Relaxed structures: RbCu3Se2

In RbCu3Se2, every Rb atom was replaced by Na or K. Each began in the structure of RbCu3Se2, and the atoms and the lattice relaxed within its symmetry.

RbCu3Se2 (P-3m1), relaxed in PBEsol (VASP) (doubtful: two programs disagree under PBEsol):
{"group": "P-3m1", "cell": {"a": 5.235, "c": 6.639}, "sites": [["Cu", "3f", 0, 0.5, 0.5], ["Rb", "1a", 0, 0, 0], ["Se", "2d", "1/3", "2/3", 0.2419]]}

RbCu3Se2 (P-3m1), relaxed in LDA (GPAW):
{"group": "P-3m1", "cell": {"a": 5.139, "c": 6.459}, "sites": [["Cu", "3f", 0, 0.5, 0.5], ["Rb", "1a", 0, 0, 0], ["Se", "2d", "1/3", "2/3", 0.2347]]}

RbCu3Se2 (P-3m1), relaxed in HSE06 (VASP):
{"group": "P-3m1", "cell": {"a": 5.475, "c": 6.741}, "sites": [["Cu", "3f", 0, 0.5, 0.5], ["Rb", "1a", 0, 0, 0], ["Se", "2d", "1/3", "2/3", 0.2525]]}

NaCu3Se2 (P-3m1), relaxed in PBEsol (VASP) (doubtful: two programs disagree under PBEsol):
{"group": "P-3m1", "cell": {"a": 5.064, "c": 5.907}, "sites": [["Cu", "3f", 0, 0.5, 0.5], ["Na", "1a", 0, 0, 0], ["Se", "2d", "1/3", "2/3", 0.2001]]}

NaCu3Se2 (P-3m1), relaxed in HSE06 (VASP):
{"group": "P-3m1", "cell": {"a": 5.229, "c": 6.082}, "sites": [["Cu", "3f", 0, 0.5, 0.5], ["Na", "1a", 0, 0, 0], ["Se", "2d", "1/3", "2/3", 0.2131]]}

NaCu3Se2 (P-3m1), relaxed in LDA (SIESTA) (doubtful: it relaxed to a cell whose proportions differ from the given one's by over 8%):
{"group": "P-3m1", "cell": {"a": 4.993, "c": 5.589}, "sites": [["Cu", "3f", 0, 0.5, 0.5], ["Na", "1a", 0, 0, 0], ["Se", "2d", "1/3", "2/3", 0.1769]]}

KCu3Se2 (P-3m1), relaxed in PBEsol (VASP) (doubtful: two programs disagree under PBEsol):
{"group": "P-3m1", "cell": {"a": 5.186, "c": 6.33}, "sites": [["Cu", "3f", 0, 0.5, 0.5], ["K", "1a", 0, 0, 0], ["Se", "2d", "1/3", "2/3", 0.2267]]}

KCu3Se2 (P-3m1), relaxed in LDA (GPAW):
{"group": "P-3m1", "cell": {"a": 5.089, "c": 6.133}, "sites": [["Cu", "3f", 0, 0.5, 0.5], ["K", "1a", 0, 0, 0], ["Se", "2d", "1/3", "2/3", 0.2178]]}

KCu3Se2 (P-3m1), relaxed in HSE06 (VASP):
{"group": "P-3m1", "cell": {"a": 5.39, "c": 6.489}, "sites": [["Cu", "3f", 0, 0.5, 0.5], ["K", "1a", 0, 0, 0], ["Se", "2d", "1/3", "2/3", 0.2388]]}

KCu3Se2 (P-3m1), held on the lattice of RbCu3Se2, relaxed in r2SCAN (VASP) (doubtful: two programs disagree under PBEsol):
{"group": "P-3m1", "cell": {"a": 5.266, "c": 6.78}, "sites": [["Cu", "3f", 0, 0.5, 0.5], ["K", "1a", 0, 0, 0], ["Se", "2d", "1/3", "2/3", 0.2451]]}

KCu3Se2 (P-3m1), held on the lattice of RbCu3Se2, relaxed in PBEsol (VASP) (doubtful: two programs disagree under PBEsol):
{"group": "P-3m1", "cell": {"a": 5.235, "c": 6.639}, "sites": [["Cu", "3f", 0, 0.5, 0.5], ["K", "1a", 0, 0, 0], ["Se", "2d", "1/3", "2/3", 0.2404]]}

KCu3Se2 (P-3m1), held on the lattice of RbCu3Se2, relaxed in HSE06 (VASP):
{"group": "P-3m1", "cell": {"a": 5.476, "c": 6.738}, "sites": [["Cu", "3f", 0, 0.5, 0.5], ["K", "1a", 0, 0, 0], ["Se", "2d", "1/3", "2/3", 0.2511]]}

KCu3Se2 (P-3m1), held on the lattice of RbCu3Se2, relaxed in LDA (SIESTA):
{"group": "P-3m1", "cell": {"a": 5.13, "c": 6.221}, "sites": [["Cu", "3f", 0, 0.5, 0.5], ["K", "1a", 0, 0, 0], ["Se", "2d", "1/3", "2/3", 0.215]]}
